Relaxed crystal structures

V2O5 (Pnma), relaxed in HSE06+D3:
{"group": "Pnma", "cell": {"a": 9.841, "b": 3.549, "c": 9.987}, "sites": [["V", "4c", 0.0703, 0.25, 0.1032], ["V", "4c", 0.3744, 0.25, 0.012], ["O", "4c", 0.0715, 0.25, 0.5341], ["O", "4c", 0.2451, 0.25, 0.1362], ["O", "4c", 0.2918, 0.25, 0.8801], ["O", "4c", 0.4365, 0.25, 0.543], ["O", "4c", 0.4973, 0.25, 0.2591]]}

LaVO4 (I41/amd), relaxed in HSE06+D3:
{"group": "I4_1/amd", "origin": 2, "cell": {"a": 7.39, "c": 6.486}, "sites": [["La", "4a", 0, 0.75, 0.125], ["V", "4b", 0, 0.25, 0.375], ["O", "16h", 0, 0.0729, 0.2091]]}

LaVO4 (P21/c), relaxed in HSE06+D3:
{"group": "P2_1/n", "cell": {"a": 6.979, "b": 7.212, "c": 6.655, "beta": 104.9}, "sites": [["La", "4e", 0.2773, 0.1568, 0.1032], ["V", "4e", 0.3006, 0.1652, 0.6156], ["O", "4e", 0.1178, 0.2203, 0.7286], ["O", "4e", 0.2448, -0.0014, 0.4278], ["O", "4e", 0.3858, 0.3443, 0.4982], ["O", "4e", 0.4822, 0.1063, 0.8245]]}

AgVOF4 (P21/c), relaxed in HSE06+D3:
{"group": "P2_1/c", "cell": {"a": 5.539, "b": 4.995, "c": 13.725, "beta": 99.9}, "sites": [["Ag", "4e", 0.1799, 0.0017, 0.3973], ["V", "4e", 0.331, 0.0258, 0.1396], ["O", "4e", 0.1621, 0.6702, 0.5707], ["F", "4e", 0.1135, 0.2144, 0.1955], ["F", "4e", 0.3509, 0.1866, 0.5616], ["F", "4e", 0.3699, 0.0627, 0.881], ["F", "4e", 0.3936, 0.6579, 0.7549]]}

AgVOF4 (P21/c), relaxed in optB88-vdW:
{"group": "P2_1/c", "cell": {"a": 5.49, "b": 4.926, "c": 13.902, "beta": 99.52}, "sites": [["Ag", "4e", 0.1741, -0.0381, 0.4122], ["V", "4e", 0.337, -0.0116, 0.1404], ["O", "4e", 0.1601, 0.7048, 0.5654], ["F", "4e", 0.1145, 0.1955, 0.1908], ["F", "4e", 0.3841, 0.2188, 0.5637], ["F", "4e", 0.3567, 0.1191, 0.8753], ["F", "4e", 0.3774, 0.705, 0.7539]]}

ScVO4 (I41/amd), relaxed in HSE06+D3:
{"group": "I4_1/amd", "origin": 2, "cell": {"a": 6.727, "c": 6.061}, "sites": [["Sc", "4a", 0, 0.75, 0.125], ["V", "4b", 0, 0.25, 0.375], ["O", "16h", 0, 0.0575, 0.1971]]}

LaV3O9 (P21/m), relaxed in HSE06+D3:
{"group": "P2_1/m", "cell": {"a": 4.888, "b": 9.417, "c": 7.371, "beta": 100.84}, "sites": [["La", "2e", 0.0802, 0.25, 0.0031], ["V", "2e", 0.7466, 0.25, 0.3552], ["V", "4f", 0.4492, 0.5722, 0.301], ["O", "2e", 0.0783, 0.25, 0.3618], ["O", "2e", 0.6229, 0.25, 0.1306], ["O", "2e", 0.7141, 0.25, 0.7253], ["O", "4f", 0.228, 0.0099, 0.1429], ["O", "4f", 0.2743, 0.1092, 0.779], ["O", "4f", 0.3788, 0.5911, 0.5565]]}

InVO4 (Cmcm), relaxed in HSE06+D3:
{"group": "Cmcm", "cell": {"a": 5.711, "b": 8.424, "c": 6.589}, "sites": [["In", "4a", 0, 0, 0], ["V", "4c", 0, 0.3615, 0.25], ["O", "8f", 0, 0.2501, 0.0456], ["O", "8g", 0.2434, 0.9768, 0.25]]}
